Relaxed structures from a DFT study of Hg on Zn's site at the coherent twin boundary on (111) in ZnSe (F-43m)

They can include metastable forms and reference structures, such as a clean host or a free molecule. Learned potentials proposed many of the starting structures, and made any amorphous part.

A guest at one site (HgSe120Zn119), relaxed in r2SCAN:
240
Lattice="12.0207 -6.9402 0 0 13.8803 0 0 0 32.7394" pbc="T T T"
Se 6.011 -3.47 2.437
Se 10.018 -3.47 2.438
Se 0 0 2.439
Se 4.007 0 2.438
Se 8.014 0 2.431
Se 2.003 3.47 2.438
Se 6.01 3.47 2.437
Se 10.017 3.47 2.438
Se 0 6.941 2.437
Se 4.007 6.94 2.431
Se 8.014 6.94 2.438
Se 2.003 10.41 2.438
Zn 6.012 -1.156 3.249
Zn 10.016 -1.155 3.249
Zn 8.014 2.311 3.249
Zn 2.005 5.785 3.249
Zn 6.008 5.784 3.249
Zn 4.007 9.251 3.249
Zn 8.014 -4.627 3.254
Zn 2.003 -1.157 3.255
Zn 0 2.313 3.255
Zn 4.007 2.313 3.254
Zn 10.018 5.784 3.255
Zn 0 9.253 3.254
Se 8.014 -4.627 5.706
Se 2.005 -1.158 5.708
Se 6.016 -1.156 5.701
Se 10.013 -1.152 5.701
Se 0 2.315 5.708
Se 4.007 2.313 5.706
Se 8.012 2.308 5.701
Se 2.007 5.788 5.701
Se 6.004 5.785 5.701
Se 10.015 5.782 5.708
Se 4.009 9.248 5.701
Se 0 9.254 5.706
Zn 10.016 -5.783 6.529
Zn 4.016 -2.319 6.511
Zn 8.016 -2.314 6.53
Zn 2.004 1.157 6.529
Zn 6.009 1.155 6.53
Zn 10.017 1.159 6.53
Zn 0 4.637 6.511
Zn 4.005 4.626 6.53
Zn 8.005 4.621 6.511
Zn 2.004 8.099 6.53
Zn 6.012 8.095 6.53
Zn 0 11.566 6.529
Se 10.019 -5.785 8.989
Se 4.03 -2.327 8.965
Se 8.021 -2.316 8.989
Se 2.002 1.156 8.989
Se 6.005 1.151 8.989
Se 10.015 1.164 8.989
Se 3.999 4.624 8.989
Se 7.991 4.613 8.965
Se 0 4.653 8.965
Se 2.005 8.104 8.989
Se 6.016 8.091 8.989
Se 0 11.569 8.989
Zn 8.017 -4.629 9.812
Zn 2.026 -1.17 9.77
Zn 6.017 -1.161 9.808
Zn 10.017 -1.149 9.808
Zn 0 2.34 9.77
Zn 4.004 2.312 9.812
Zn 8.006 2.31 9.808
Zn 2.003 5.792 9.808
Zn 6.003 5.779 9.808
Zn 9.994 5.77 9.77
Zn 4.014 9.25 9.808
Zn 0 9.257 9.812
Se 2.146 -1.239 12.206
Se 0 2.478 12.206
Se 9.875 5.701 12.207
Se 8.019 -4.63 12.267
Se 6.036 -1.168 12.262
Se 10.014 -1.129 12.262
Se 4.001 2.31 12.267
Se 7.991 2.296 12.262
Se 2.007 5.812 12.262
Se 5.984 5.772 12.262
Se 4.029 9.237 12.262
Se 0 9.259 12.267
Zn 6.018 -3.475 13.088
Zn 9.994 -3.432 13.089
Hg 0 0 13.091
Zn 4.051 0.001 13.089
Zn 8.014 0 13.092
Zn 9.995 3.431 13.089
Zn 2.026 3.508 13.089
Zn 6.002 3.466 13.088
Zn 0 6.949 13.088
Zn 4.007 6.94 13.092
Zn 7.969 6.941 13.089
Zn 2.025 10.371 13.089
Se 6.01 -3.47 15.542
Se 10.015 -3.47 15.543
Se 4.008 0.001 15.543
Se 8.014 0 15.546
Se 2.005 3.47 15.543
Se 6.01 3.47 15.542
Se 10.018 3.468 15.543
Se 0 6.94 15.542
Se 4.007 6.94 15.546
Se 8.012 6.942 15.543
Se 2.003 10.408 15.543
Se 0 0 15.723
Zn 9.99 -5.768 16.401
Zn 4.006 -2.313 16.361
Zn 8.012 -2.313 16.364
Zn 2.03 1.172 16.401
Zn 6.011 1.157 16.364
Zn 10.017 1.155 16.364
Zn 0 4.626 16.361
Zn 4.008 4.627 16.364
Zn 8.014 4.627 16.361
Zn 2.003 8.095 16.364
Zn 6.009 8.098 16.364
Zn 0 11.535 16.401
Se 4.005 -2.313 18.815
Se 8.01 -2.313 18.818
Se 6.012 1.159 18.818
Se 10.018 1.153 18.818
Se 0 4.625 18.815
Se 4.01 4.627 18.818
Se 8.015 4.627 18.815
Se 2.002 8.093 18.818
Se 6.008 8.099 18.818
Se 10.003 -5.776 18.85
Se 2.017 1.164 18.85
Se 0 11.551 18.85
Zn 2.005 -1.158 19.643
Zn 6.008 -1.155 19.634
Zn 10.016 -1.16 19.634
Zn 0 2.315 19.643
Zn 8.017 2.314 19.634
Zn 2.004 5.78 19.634
Zn 6.012 5.786 19.634
Zn 10.015 5.782 19.643
Zn 4.003 9.254 19.634
Zn 8 -4.62 19.652
Zn 4.02 2.321 19.652
Zn 0 9.238 19.652
Se 8.008 -4.624 22.101
Se 2.004 -1.158 22.095
Se 6.009 -1.156 22.088
Se 10.016 -1.159 22.088
Se 0 2.314 22.095
Se 4.012 2.316 22.101
Se 8.015 2.313 22.088
Se 2.004 5.782 22.088
Se 6.011 5.784 22.088
Se 10.016 5.782 22.095
Se 0 9.247 22.101
Se 4.005 9.254 22.088
Zn 6.004 -3.467 22.916
Zn 10.016 -3.47 22.914
Zn 0 0 22.914
Zn 4.008 0 22.914
Zn 8.013 0 22.91
Zn 2.004 3.47 22.914
Zn 6.016 3.473 22.916
Zn 10.017 3.468 22.914
Zn 0 6.933 22.916
Zn 4.006 6.94 22.91
Zn 8.012 6.94 22.914
Zn 2.003 10.409 22.914
Se 6.008 -3.469 25.373
Se 10.017 -3.47 25.372
Se 0 0 25.372
Se 4.007 0 25.372
Se 8.014 0 25.369
Se 2.004 3.47 25.372
Se 6.012 3.471 25.373
Se 10.017 3.469 25.372
Se 0 6.938 25.373
Se 4.007 6.94 25.369
Se 8.013 6.94 25.372
Se 2.003 10.41 25.372
Zn 8.013 -4.627 26.188
Zn 2.003 -1.157 26.189
Zn 6.011 -1.156 26.189
Zn 10.016 -1.157 26.189
Zn 0 2.313 26.189
Zn 4.008 2.314 26.188
Zn 8.014 2.312 26.189
Zn 2.004 5.783 26.189
Zn 6.01 5.784 26.189
Zn 10.017 5.783 26.189
Zn 0 9.252 26.188
Zn 4.006 9.252 26.189
Se 8.014 -4.627 28.64
Se 2.003 -1.157 28.641
Se 6.011 -1.157 28.641
Se 10.017 -1.157 28.641
Se 0 2.313 28.641
Se 4.007 2.313 28.64
Se 8.014 2.313 28.641
Se 2.004 5.783 28.641
Se 6.01 5.783 28.641
Se 10.017 5.783 28.641
Se 0 9.254 28.64
Se 4.007 9.253 28.641
Zn 10.017 -5.784 29.456
Zn 4.007 -2.314 29.456
Zn 8.014 -2.314 29.456
Zn 2.003 1.156 29.456
Zn 6.01 1.157 29.456
Zn 10.018 1.157 29.456
Zn 0 4.627 29.456
Zn 4.007 4.626 29.456
Zn 8.014 4.627 29.456
Zn 2.003 8.097 29.456
Zn 6.011 8.097 29.456
Zn 0 11.567 29.456
Se 10.017 -5.784 31.909
Se 4.007 -2.314 31.909
Se 8.014 -2.314 31.908
Se 2.003 1.156 31.909
Se 6.009 1.157 31.908
Se 10.018 1.157 31.908
Se 0 4.627 31.909
Se 4.006 4.626 31.908
Se 8.014 4.627 31.909
Se 2.003 8.098 31.908
Se 6.011 8.097 31.908
Se 0 11.567 31.909
Zn 6.011 -3.47 32.724
Zn 10.018 -3.47 32.725
Zn 0 0 32.725
Zn 4.007 0 32.725
Zn 8.014 0 32.719
Zn 2.003 3.47 32.725
Zn 6.01 3.47 32.724
Zn 10.017 3.47 32.725
Zn 0 6.94 32.724
Zn 4.007 6.94 32.719
Zn 8.014 6.94 32.725
Zn 2.003 10.411 32.725

A guest at one site (HgSe120Zn119), relaxed in r2SCAN:
240
Lattice="12.0207 -6.9402 0 0 13.8803 0 0 0 32.7394" pbc="T T T"
Se 6.011 -3.47 2.444
Se 10.018 -3.468 2.444
Se 4.009 -0.001 2.444
Se 8.014 0 2.447
Se 2.003 3.472 2.444
Se 6.01 3.47 2.444
Se 10.016 3.469 2.444
Se 0 6.94 2.444
Se 4.007 6.94 2.447
Se 8.012 6.939 2.444
Se 2.006 10.409 2.444
Se 0 0 2.624
Zn 8.014 -4.627 3.263
Zn 2.031 -1.172 3.302
Zn 6.012 -1.158 3.265
Zn 10.018 -1.155 3.265
Zn 0 2.345 3.302
Zn 4.007 2.313 3.263
Zn 8.013 2.313 3.265
Zn 2.004 5.785 3.265
Zn 6.01 5.783 3.265
Zn 9.99 5.768 3.302
Zn 0 9.254 3.263
Zn 4.009 9.253 3.265
Se 8.015 -4.627 5.717
Se 6.013 -1.159 5.719
Se 10.019 -1.153 5.719
Se 4.006 2.313 5.717
Se 8.011 2.313 5.719
Se 2.003 5.787 5.719
Se 6.009 5.781 5.719
Se 0 9.255 5.717
Se 4.01 9.253 5.719
Se 2.017 -1.164 5.75
Se 0 2.329 5.75
Se 10.004 5.776 5.75
Zn 10.016 -5.782 6.549
Zn 8.017 -2.313 6.541
Zn 2.006 1.158 6.549
Zn 6.009 1.154 6.541
Zn 10.016 1.16 6.541
Zn 4.004 4.627 6.541
Zn 2.005 8.1 6.541
Zn 6.012 8.094 6.541
Zn 0 11.565 6.549
Zn 4.02 -2.32 6.559
Zn 0 4.641 6.559
Zn 8.002 4.62 6.559
Se 10.017 -5.783 9.007
Se 4.012 -2.316 9.013
Se 8.016 -2.313 9
Se 2.004 1.157 9.007
Se 6.01 1.156 9
Se 10.017 1.158 9
Se 0 4.632 9.013
Se 4.006 4.627 9
Se 8.009 4.624 9.013
Se 2.004 8.098 9
Se 6.012 8.096 9
Se 0 11.566 9.007
Zn 8.013 -4.626 9.822
Zn 2.005 -1.157 9.822
Zn 6.015 -1.156 9.823
Zn 10.015 -1.153 9.823
Zn 0 2.315 9.822
Zn 4.008 2.314 9.822
Zn 8.012 2.31 9.823
Zn 2.006 5.787 9.823
Zn 6.006 5.784 9.823
Zn 10.016 5.783 9.822
Zn 4.009 9.25 9.823
Zn 0 9.253 9.822
Se 8.013 -4.626 12.273
Se 2.004 -1.157 12.274
Se 6.012 -1.156 12.275
Se 10.016 -1.156 12.275
Se 0 2.314 12.274
Se 4.008 2.314 12.273
Se 8.014 2.312 12.274
Se 2.005 5.784 12.275
Se 6.009 5.784 12.274
Se 10.017 5.783 12.274
Se 0 9.253 12.273
Se 4.007 9.252 12.275
Zn 6.01 -3.47 13.089
Zn 10.017 -3.47 13.089
Zn 0 0 13.09
Zn 4.007 0 13.089
Zn 8.014 0 13.092
Zn 2.004 3.47 13.089
Zn 6.011 3.47 13.089
Zn 10.018 3.47 13.089
Zn 0 6.94 13.089
Zn 4.007 6.94 13.092
Zn 8.014 6.94 13.089
Zn 2.004 10.41 13.089
Se 6.01 -3.47 15.541
Se 10.017 -3.47 15.541
Se 0 0 15.542
Se 4.007 0 15.541
Se 8.014 0 15.544
Se 2.004 3.47 15.541
Se 6.011 3.47 15.541
Se 10.018 3.47 15.541
Se 0 6.94 15.541
Se 4.007 6.94 15.544
Se 8.014 6.94 15.541
Se 2.004 10.41 15.541
Zn 10.017 -5.783 16.357
Zn 4.007 -2.313 16.357
Zn 8.014 -2.314 16.357
Zn 2.004 1.157 16.357
Zn 6.01 1.157 16.357
Zn 10.018 1.157 16.357
Zn 0 4.626 16.357
Zn 4.007 4.626 16.357
Zn 8.014 4.627 16.357
Zn 2.003 8.097 16.357
Zn 6.011 8.097 16.357
Zn 0 11.567 16.357
Se 10.017 -5.783 18.81
Se 4.007 -2.313 18.81
Se 8.013 -2.314 18.809
Se 2.004 1.157 18.81
Se 6.01 1.157 18.809
Se 10.018 1.157 18.809
Se 0 4.627 18.81
Se 4.007 4.626 18.809
Se 8.014 4.627 18.81
Se 2.003 8.097 18.809
Se 6.011 8.097 18.809
Se 0 11.567 18.81
Zn 8.014 -4.627 19.626
Zn 2.003 -1.157 19.625
Zn 6.011 -1.156 19.624
Zn 10.017 -1.157 19.624
Zn 0 2.313 19.625
Zn 4.007 2.313 19.626
Zn 8.014 2.313 19.624
Zn 2.004 5.783 19.624
Zn 6.01 5.784 19.624
Zn 10.018 5.784 19.625
Zn 0 9.253 19.626
Zn 4.006 9.253 19.624
Se 8.013 -4.626 22.078
Se 2.003 -1.157 22.077
Se 6.011 -1.155 22.076
Se 10.015 -1.157 22.076
Se 0 2.313 22.077
Se 4.008 2.314 22.078
Se 8.015 2.312 22.076
Se 2.005 5.783 22.076
Se 6.01 5.785 22.076
Se 10.018 5.784 22.077
Se 0 9.252 22.078
Se 4.006 9.252 22.076
Zn 6.007 -3.468 22.895
Zn 10.017 -3.47 22.898
Zn 0 0 22.901
Zn 4.007 0 22.898
Zn 8.014 0 22.902
Zn 2.003 3.47 22.898
Zn 6.014 3.472 22.895
Zn 10.017 3.47 22.898
Zn 0 6.936 22.894
Zn 4.007 6.94 22.902
Zn 8.014 6.94 22.898
Zn 2.004 10.41 22.898
Se 6.001 -3.464 25.351
Se 10.016 -3.472 25.356
Se 0 0 25.359
Se 4.006 0.001 25.356
Se 8.014 0 25.361
Se 2.004 3.469 25.356
Se 6.02 3.476 25.351
Se 10.019 3.47 25.356
Se 0 6.929 25.351
Se 4.007 6.94 25.361
Se 8.015 6.942 25.356
Se 2.002 10.41 25.356
Zn 8.003 -4.621 26.16
Zn 2.004 -1.157 26.177
Zn 6.008 -1.154 26.178
Zn 10.016 -1.16 26.178
Zn 0 2.314 26.177
Zn 4.017 2.319 26.16
Zn 8.018 2.314 26.178
Zn 2.005 5.78 26.178
Zn 6.013 5.786 26.178
Zn 10.017 5.783 26.177
Zn 0 9.241 26.16
Zn 4.003 9.254 26.178
Se 7.991 -4.614 28.607
Se 2.002 -1.156 28.63
Se 6.005 -1.152 28.632
Se 10.016 -1.164 28.632
Se 0 2.311 28.63
Se 4.03 2.326 28.607
Se 8.021 2.316 28.632
Se 2.005 5.776 28.631
Se 6.016 5.788 28.631
Se 10.019 5.784 28.63
Se 0 9.227 28.607
Se 4 9.256 28.632
Zn 9.995 -5.77 29.409
Zn 8.007 -2.31 29.448
Zn 10.018 1.149 29.448
Zn 2.026 1.17 29.409
Zn 6.017 1.161 29.448
Zn 4.014 4.63 29.448
Zn 2.003 8.089 29.448
Zn 6.004 8.101 29.448
Zn 0 11.541 29.409
Zn 4.004 -2.312 29.453
Zn 0 4.623 29.453
Zn 8.017 4.629 29.453
Se 9.875 -5.701 31.846
Se 2.146 1.239 31.847
Se 0 11.402 31.847
Se 4.002 -2.31 31.908
Se 7.991 -2.296 31.903
Se 10.014 1.128 31.903
Se 6.037 1.168 31.903
Se 0 4.621 31.908
Se 4.03 4.644 31.903
Se 8.019 4.63 31.908
Se 2.007 8.069 31.903
Se 5.984 8.108 31.903
Zn 6.003 -3.466 32.729
Zn 9.996 -3.431 32.73
Hg 0 0 32.732
Zn 4.052 0 32.73
Zn 8.014 0 32.733
Zn 9.995 3.432 32.73
Zn 2.026 3.509 32.73
Zn 6.018 3.475 32.729
Zn 0 6.931 32.729
Zn 4.007 6.94 32.733
Zn 7.97 6.94 32.73
Zn 2.026 10.372 32.73
